Relaxed structures: amorphous Si58Sr29Y13 oxide

A learned potential made each cell by melting and quenching, and DFT then relaxed it at 0 K.

A cell of the glass, with its volume free (O61Si22Sr11Y4), relaxed in r2SCAN+rVV10:
98
Lattice="11.1445 0 0 0 11.1445 0 0 0 11.1445" pbc="T T T"
O 2.359 3.9 0.048
O 2.694 9.383 0.003
Si 7.03 3.603 0.163
O 7.669 10.954 0.432
Si 9.3 11.027 0.413
O 10.034 1.287 0.522
O 5.643 4.263 0.53
Y 5.712 0.833 0.634
Y 9.983 3.457 0.943
O 5.208 9.749 0.963
O 2.096 1.538 1.293
Si 3.666 9.322 1.267
O 7.331 2.539 1.435
Si 2.063 3.184 1.474
Y 7.217 8.947 1.471
O 9.553 9.976 1.722
O 9.589 5.477 2.046
O 0.695 3.604 2.154
O 7.19 6.874 2.238
O 3.621 7.953 2.192
O 3.12 10.459 2.344
Si 2.055 0.464 2.548
O 3.242 3.569 2.521
Sr 5.04 5.499 2.485
O 5.102 1.254 2.692
Si 8.254 5.829 2.824
O 0.562 11.097 2.781
O 9.341 2.725 2.992
Si 7.784 2.908 3.011
O 7.3 4.477 3.135
Si 10.464 9.993 3.13
O 10.979 8.512 3.471
Sr 0.371 5.833 3.556
O 6.672 9.518 3.665
Si 3.447 7.669 3.829
O 2.508 1.353 3.88
O 2.86 6.187 3.937
Si 3.04 2.957 4.055
Si 5.468 1.662 4.182
O 7.072 2.051 4.196
O 8.72 6.335 4.315
O 5.07 7.416 4.263
O 9.707 10.687 4.375
Sr 10.985 2.074 4.54
O 4.579 3.038 4.581
O 2.77 8.814 4.701
Si 6.12 8.548 4.786
O 1.949 3.624 4.962
O 10.248 4.286 5.284
O 5.157 0.698 5.433
Si 8.027 6.529 5.749
O 7.4 8.021 5.697
Y 3.282 10.656 5.691
Sr 11.035 8.708 5.899
O 1.046 10.908 5.905
O 5.294 9.278 6.023
Sr 7.872 10.859 5.961
O 6.798 5.539 6.123
O 0.604 6.292 6.166
Sr 2.907 5.359 6.411
Si 10.518 5.296 6.465
O 9.232 6.364 6.837
O 11.101 1.878 7.114
Si 1.029 0.607 7.264
O 3.965 7.243 7.401
O 2.52 1.153 7.499
Si 4.685 8.665 7.466
O 9.481 9.899 7.491
O 5.056 4.152 7.635
Si 6.463 4.927 7.598
O 7.31 1.313 7.732
O 3.579 9.818 7.773
Sr 4.884 1.592 7.938
O 10.632 4.46 7.892
O 7.705 3.942 7.972
Si 10.749 2.903 8.331
O 5.918 8.653 8.531
O 0.536 10.854 8.551
Si 7.84 2.469 8.668
O 6.563 6.085 8.776
Si 10.388 9.755 8.801
O 11.044 8.276 8.902
O 2.103 5.313 9.027
O 9.418 2.396 9.077
Sr 2.325 7.856 9.319
O 0.85 2.888 9.396
Sr 9.274 6.396 9.698
Si 6.088 7.468 9.671
Sr 4.33 4.801 9.848
O 6.901 2.515 10.045
Si 1.25 4.397 10.017
Sr 2.245 0.463 10.158
O 9.797 10.191 10.245
O 4.371 1.322 10.251
O 4.687 7.097 10.368
O 7.345 7.816 10.618
O 11.099 4.982 10.719
O 8.305 4.484 10.993

A cell of the glass, with its volume free (O64Si22Sr11Y6), relaxed in r2SCAN+rVV10:
103
Lattice="11.5197 0 0 0 11.5197 0 0 0 11.5197" pbc="T T T"
Y 9.913 2.765 0.032
O 9.939 9.484 0.135
O 7.744 6.506 0.263
O 3.179 4.698 0.412
O 2.476 7.092 0.582
Sr 0.364 11.375 0.572
Si 3.836 6.105 0.816
Sr 7.847 10.595 0.804
O 6.034 8.395 1.012
Si 4.78 9.451 0.98
O 0.177 2.228 1.229
O 0.793 8.97 1.217
O 8.827 1.313 1.318
O 6.633 2.671 1.426
O 2.606 0.022 1.47
O 5.401 10.784 1.612
O 9.031 3.844 1.771
Si 2.095 8.159 1.774
O 0.633 5.155 2
Sr 9.482 6.263 2.019
O 3.548 8.938 1.963
Si 8.113 2.555 2.125
O 4.326 6.261 2.327
Si 3.08 0.721 2.811
O 4.499 1.445 2.781
Si 0.422 2.047 2.797
Sr 3.977 3.818 2.868
O 1.999 1.906 3.215
O 11.22 0.64 3.253
O 1.806 7.657 3.255
O 7.81 10.46 3.282
O 9.405 8.195 3.418
Si 0.501 4.843 3.568
O 7.965 2.353 3.719
O 11.393 3.282 3.67
Y 5.815 11.334 3.761
O 3.267 11.115 4.011
Y 3.946 7.829 4.126
Si 8.722 9.442 4.15
O 10.901 5.718 4.317
O 5.747 3.837 4.359
O 1.883 4.641 4.472
O 5.509 9.329 4.687
O 10.045 10.265 4.747
Si 10.998 0.04 4.775
Si 6.82 2.766 4.873
Sr 0.106 8.044 4.966
O 0.896 10.877 5.208
O 6.202 1.32 5.304
O 3.774 6.119 5.312
Si 2.493 10.599 5.362
Sr 9.89 3.642 5.524
O 7.953 8.965 5.527
O 2.682 9.032 5.552
O 10.508 1.184 5.779
Si 2.597 5.186 5.894
O 7.637 3.494 6.058
Si 6.395 8.987 6.062
Sr 5.756 5.146 6.448
O 3.07 0.071 6.52
O 1.376 6.099 6.57
O 5.902 7.584 6.686
O 3.287 4.225 6.963
O 6.155 10.151 7.165
Sr 6.061 0.944 7.675
O 10.797 3.313 7.811
O 0.505 8.151 7.782
Y 10.34 1.086 7.964
Si 0.846 6.555 8.044
Si 2.642 0.169 8.093
O 1.433 1.299 8.229
O 10.806 5.964 8.195
O 10.899 10.517 8.241
O 8.326 1.915 8.419
O 6.122 3.575 8.447
O 2.06 10.186 8.433
O 8.635 4.628 8.649
Si 10.302 4.493 8.748
Sr 4.765 8.901 8.721
Si 0.568 9.548 8.651
O 4.003 0.419 8.907
Si 7.631 3.312 8.907
O 1.751 6.18 9.293
Sr 3.815 4.13 9.438
Si 1.162 1.873 9.799
Sr 8.941 7.129 9.783
O 6.69 8.017 9.949
O 1.551 3.394 10.028
O 11.083 1.513 10.074
O 0.55 9.117 10.218
O 10.571 4.495 10.347
O 1.998 0.816 10.648
O 7.625 3.134 10.585
O 6.513 0.702 10.961
O 4.864 2.617 11.025
O 4.261 9.744 11.011
Y 4.085 0.486 11.235
O 4.986 6.424 11.194
Y 1.068 5.251 11.312
Si 6.4 2.268 11.36
Si 6.409 7.281 11.363
O 10.95 6.991 11.456
Si 11.238 8.565 11.518

A cell of the glass, with its volume free (O61Si22Sr11Y4), relaxed in r2SCAN+rVV10:
98
Lattice="11.3023 0 0 0 11.3023 0 0 0 11.3023" pbc="T T T"
O 8.996 7.565 0.083
O 0.626 8.435 0.189
O 1.873 5.267 0.335
O 2.658 10.076 0.293
O 3.149 7.584 0.395
O 10.743 3.948 0.632
O 3.378 1.109 0.817
O 9.814 1.097 0.836
Sr 1.59 2.879 1.314
Si 2.624 6.291 1.296
Sr 7.393 1.848 1.457
O 4.041 5.567 1.637
O 6.236 6.893 1.692
Si 10.208 4.329 2.097
O 9.064 5.411 2.117
O 9.535 9.436 2.106
Y 8.374 7.39 2.229
Si 10.276 1.299 2.337
Si 3.903 0.704 2.37
O 5.5 0.652 2.364
O 0.483 0.906 2.616
Si 5.309 5.94 2.631
O 1.869 6.85 2.647
Sr 1.166 9.785 2.691
O 9.88 2.859 2.831
O 6.049 4.494 2.843
O 0.247 4.93 2.874
O 3.41 2.155 3.072
O 3.246 10.747 3.072
O 9.123 0.531 3.306
Si 8.976 10.178 3.417
Si 0.723 6.238 3.718
O 7.437 9.797 3.701
O 6.96 2.368 3.96
O 4.797 6.501 4.033
O 10.992 7.511 3.959
Si 6.198 3.73 4.265
O 8.076 6.85 4.434
Y 6.232 0.315 4.454
Si 3.615 2.266 4.696
O 9.947 9.817 4.659
O 4.671 3.545 4.927
O 9.811 4.852 5.018
O 1.281 5.834 5.159
Sr 6.177 8.124 5.192
Si 10.954 8.667 5.209
O 4.26 0.953 5.318
Sr 9.213 2.408 5.295
O 2.15 2.58 5.285
O 7.092 4.574 5.329
Si 8.42 5.575 5.345
O 1.102 9.31 5.291
Sr 3.504 5.668 5.921
O 7.546 0.922 6.182
O 5.941 10.232 6.189
Sr 3.003 10.321 6.485
O 11.169 3.049 6.644
O 10.201 8.069 6.556
Si 1.44 2.744 6.752
Y 11.207 5.293 6.917
O 8.68 5.618 7.005
O 3.195 7.876 6.986
O 7.46 7.826 7.061
Si 7.133 10.942 7.07
O 8.566 10.161 7.295
O 2.121 4.07 7.38
Si 8.807 8.553 7.395
O 1.676 1.358 7.6
O 1.214 6.508 8.388
Si 2.614 7.366 8.404
Si 8.445 5.033 8.498
O 6.416 11.254 8.466
O 7.43 3.753 8.551
O 9.988 4.736 8.914
O 9.201 8.3 8.997
O 3.78 6.462 9.125
Si 1.351 1.126 9.239
O 2.379 8.692 9.382
O 0.02 0.303 9.519
O 7.77 6.104 9.52
O 2.803 0.4 9.566
Sr 3.055 4.189 9.591
Si 6.333 0.417 9.991
O 5.85 2.012 9.959
Si 6.625 3.472 10.014
Si 8.105 7.626 10.043
O 1.325 2.524 10.067
Sr 9.934 2.48 10.153
O 5.446 4.552 10.268
O 6.665 8.265 10.266
Sr 11.02 6.168 10.679
Y 5.298 6.699 10.737
O 5.055 10.929 10.667
O 7.688 0.244 10.793
Sr 9.836 10.181 10.94
Si 3.523 11.283 10.939
Si 2.106 8.686 10.976
O 7.803 3.417 11.081

A cell of the glass, with its volume free (O64Si22Sr11Y6), relaxed in r2SCAN+rVV10:
103
Lattice="11.4095 0 0 0 11.4095 0 0 0 11.4095" pbc="T T T"
Si 0.519 1.147 0.035
Sr 3.017 4.614 0.249
O 5.872 11.031 0.204
O 9.41 6.827 0.3
Si 10.834 7.614 0.296
Sr 3.427 11.212 0.281
O 6.001 7.421 0.353
Sr 10.618 4.555 0.473
O 0.727 6.673 0.526
O 8.409 0.269 0.654
O 8.534 3.317 0.725
O 11.105 11.283 0.712
O 1.518 1.664 1.227
Si 7.129 10.892 1.191
O 5.842 2.417 1.284
O 10.856 8.736 1.545
Sr 6.936 4.911 1.568
O 7.352 9.317 1.598
O 1.815 9.962 1.602
Si 0.234 10.166 1.724
Si 6.054 8.271 1.769
O 4.635 8.967 2.015
Sr 2.425 7.708 2.089
Sr 9.551 1.706 2.236
O 6.688 0.177 2.608
Si 5.729 1.489 2.617
O 4.18 1.087 2.748
O 3.229 4.296 2.828
O 6.629 7.178 2.813
O 10.175 5.7 2.938
O 0.28 3.537 2.968
Sr 9.003 7.781 2.982
Y 2.251 2.305 3.106
O 11.112 10.669 3.207
Si 11.402 4.993 3.638
O 1.381 5.953 3.597
O 6.533 2.297 3.775
Sr 3.725 10.269 3.864
Si 2.918 5.394 3.983
O 3.861 6.682 4.018
O 6.589 4.841 4.162
O 1.531 9.082 4.447
O 2.17 0.626 4.493
Si 0.165 9.898 4.597
O 5.745 9.226 4.817
Si 6.226 3.458 4.868
O 10.403 8.794 4.932
Y 6.024 6.86 4.979
O 4.655 3.21 5.265
O 11.334 4.883 5.297
O 8.161 7.618 5.376
O 2.694 4.795 5.512
O 0.673 2.302 5.622
Si 1.249 0.793 5.778
O 0.102 11.051 5.757
O 9.666 3.155 6.083
O 7.06 3.161 6.249
Si 11.211 3.552 6.212
Si 9.341 8.357 6.16
Sr 1.183 7.26 6.263
Si 5.558 9.632 6.33
Si 4.015 4.268 6.372
O 4.083 10.349 6.437
O 8.502 0.942 6.546
O 5.098 5.444 6.55
Si 8.422 2.535 6.906
O 8.919 9.759 6.883
O 5.659 8.196 7.137
O 6.508 10.71 7.111
O 2.101 0.636 7.171
O 10.227 7.532 7.223
Si 8.122 11.04 7.416
O 0.389 3.756 7.689
Si 3.01 10.688 7.663
O 3.737 3.511 7.757
O 2.112 9.392 7.811
O 7.497 6.418 8.224
O 8.422 2.93 8.448
O 1.438 6.154 8.365
Si 6.398 7.565 8.489
Sr 6.216 4.345 8.583
O 3.859 0.009 8.852
Si 0.623 4.877 8.908
Y 2.568 2.139 9.024
O 8.13 11.393 8.979
Y 9.377 7.137 9.239
O 5.198 6.832 9.347
O 7.111 8.771 9.274
O 10.581 5.316 9.495
Y 5.969 10.72 9.514
Sr 1.852 8.079 9.764
O 1.469 3.952 9.968
O 6.316 1.913 10.051
O 1.427 0.671 10.213
O 10.922 8.381 10.28
O 4.354 9.134 10.283
Y 8.578 1.844 10.41
Si 4.744 7.624 10.728
O 3.819 2.244 10.889
O 5.45 4.283 11.01
O 10.715 2.152 11.141
Si 5.378 2.662 11.122
O 3.44 6.917 11.353

A cell of the glass, with its volume free (O61Si22Sr11Y4), relaxed in r2SCAN+rVV10:
98
Lattice="11.2696 0 0 0 11.2696 0 0 0 11.2696" pbc="T T T"
O 0.216 10.871 0.069
O 4.958 4.415 0.4
O 6.803 0.072 0.507
Si 6.193 9.855 0.569
Si 0.553 9.374 0.743
Sr 9.071 10.91 1.031
Si 3.519 3.932 1.05
O 7.46 8.878 1.225
Sr 1.842 1.16 1.29
Si 7.867 7.287 1.301
O 10.498 9.019 1.583
O 4.938 9.668 1.58
O 8.353 3.087 1.691
O 2.791 5.235 1.741
O 6.615 6.306 1.656
O 1.743 9.776 1.772
O 3.595 2.721 2.054
Sr 4.373 7.308 2.118
O 10.605 1.418 2.161
O 8.92 6.851 2.48
Si 9.425 2.362 2.654
Y 7.752 4.931 3.02
O 0.992 6.621 3.132
Si 2.007 5.415 3.168
O 2.691 0.14 3.435
Si 2.011 9.932 3.391
Y 10.561 7.926 3.458
O 9.957 3.654 3.566
O 1.405 3.944 3.59
O 8.523 1.345 3.672
Y 4.917 10.276 3.695
O 5.801 0.976 3.776
O 3.138 8.845 3.791
O 3.329 5.738 4.125
O 5.779 8.287 4.063
O 6.851 3.361 4.244
Si 7.057 1.777 4.343
O 0.689 9.656 4.291
Sr 3.594 2.187 4.463
Si 0.055 3.655 4.52
O 9.04 9.28 4.552
O 6.941 5.936 4.806
Sr 10.378 0.201 5.159
Si 6.186 7.277 5.212
O 0.25 2.331 5.35
O 11.183 5.069 5.302
O 9.622 7.046 5.642
Si 3.758 5.508 5.696
O 4.083 10.725 5.73
O 7.217 1.478 5.941
Si 8.772 8.452 5.887
O 4.322 4.065 5.968
O 4.808 6.768 6.052
Sr 2.783 8.561 6.22
O 7.192 8.109 6.269
Si 10.136 5.661 6.388
O 2.385 5.903 6.496
Sr 6.712 4.142 6.686
O 9.074 4.569 6.78
O 9.477 9.17 7.15
Si 4.315 10.854 7.31
O 9.601 0.629 7.408
Si 6.939 0.973 7.471
O 11.145 6.13 7.608
O 5.311 0.808 7.664
O 7.473 10.716 7.686
Si 1.512 6.099 7.873
O 4.688 9.38 7.882
O 2.816 11.223 7.947
Si 9.225 10.504 8.185
O 7.364 2.203 8.403
Sr 9.845 2.857 8.386
O 1.881 7.56 8.372
O 8.304 6.888 8.595
O 3.057 2.45 8.707
Y 6.854 8.723 8.665
O 1.639 4.748 8.792
O 10.868 10.359 8.865
Si 2.502 0.984 9.192
O 4.202 4.775 9.237
O 0.882 1.324 9.369
Si 2.863 3.878 9.419
Sr 10.498 7.936 9.368
O 8.634 9.714 9.55
Si 7.996 5.914 9.849
Si 10.995 0.304 9.929
O 8.513 4.413 9.878
O 6.345 5.97 9.884
Sr 3.287 8.977 10.065
O 9.68 1.151 10.288
O 5.788 9.185 10.435
O 3.017 0.331 10.54
Si 4.9 5.613 10.489
Sr 7.265 2.378 10.856
O 1.027 8.358 10.921
O 2.569 3.57 11.007
O 4.071 6.856 10.979
O 8.535 6.838 11.133

A cell of the glass, with its volume free (O64Si22Sr11Y6), relaxed in r2SCAN+rVV10:
103
Lattice="11.4291 0 0 0 11.4291 0 0 0 11.4291" pbc="T T T"
Sr 8.16 4.665 0.086
O 4.975 0.273 0.212
O 0.726 3.527 0.374
O 0.292 8.693 0.44
O 9.038 8.905 0.481
O 9.912 6.459 0.768
O 7.138 7.023 0.828
Sr 0.26 11.175 0.76
Si 3.557 0.491 0.905
Si 10.395 7.999 1.001
Sr 2.767 8.413 0.955
Sr 3.61 4.433 1.221
O 9.226 0.762 1.259
Sr 6.992 10.83 1.458
O 2.965 10.708 1.787
O 3.814 1.859 1.894
Si 0.302 3.401 1.933
O 2.228 6.493 2.246
Si 6.294 7.353 2.239
O 5.375 8.655 2.196
O 0.356 1.811 2.288
O 10.291 3.99 2.309
O 5.483 5.93 2.525
O 6.424 1.397 2.669
O 7.683 4.449 2.74
O 10.322 8.069 2.653
O 1.527 4.079 2.837
Y 9.439 5.975 2.918
Si 5.018 1.991 3.034
O 11.376 10.881 3.175
Sr 8.749 1.991 3.354
O 5.108 3.612 3.35
Si 1.704 5.609 3.446
O 7.481 7.355 3.361
Si 6.271 4.787 3.451
Si 0.371 0.916 3.693
O 8.239 10.848 3.899
Sr 3.988 9.794 4.05
O 1.932 0.901 4.096
O 0.217 5.919 4.111
Y 10.1 9.51 4.217
O 4.475 1.322 4.432
O 2.796 5.625 4.667
O 10.854 1.539 4.812
O 4.719 7.595 4.945
O 6.5 5.159 5.029
Si 3.028 1.149 5.231
O 9.383 6.301 5.196
Si 7.656 10.449 5.363
Y 6.833 7.463 5.488
O 2.306 8.137 5.512
Si 10.928 5.897 5.613
Si 3.408 6.891 5.575
O 6.058 10.275 5.56
O 8.364 9.014 5.679
O 7.991 2.637 5.867
O 11.425 9.487 5.932
O 3.241 11.174 5.999
O 2.776 2.422 6.152
O 10.714 4.461 6.292
O 8.359 0.028 6.459
Sr 4.547 4.002 6.488
Si 1.018 8.4 6.54
Y 8.466 4.642 6.572
O 0.279 6.916 6.562
Sr 0.467 2.422 6.883
Si 8.037 1.511 7.029
O 3.679 6.218 6.992
Y 4.969 11.41 7.277
O 7.392 6.415 7.383
O 6.614 1.447 7.789
O 9.376 1.825 7.998
O 1.408 8.763 8.035
Sr 11.077 10.466 8.388
O 1.226 0.777 8.68
O 5.151 3.667 8.724
O 8.737 4.259 8.716
O 5.803 7.9 8.775
O 3.876 1.115 8.912
Si 6.996 6.811 8.883
O 5.563 10.459 8.994
Sr 2.722 6.935 9.1
Si 9.6 2.995 9.157
O 11.184 3.29 9.254
Si 2.421 1.378 9.552
O 2.236 3.012 9.747
O 6.567 5.573 9.817
O 8.219 7.444 9.797
Si 5.365 9.123 9.831
Y 5.804 1.556 10.006
Si 5.268 4.563 10.041
O 1.128 5.474 10.012
Si 0.96 3.94 10.211
O 10.215 0.104 10.322
O 3.928 8.748 10.389
O 9.112 2.524 10.639
O 4.067 5.467 10.588
O 7.544 0.484 10.689
O 6.581 9.149 10.968
Si 9.041 0.879 11.092
O 2.414 0.838 11.164
O 5.789 3.534 11.233
Si 7.802 8.122 11.218
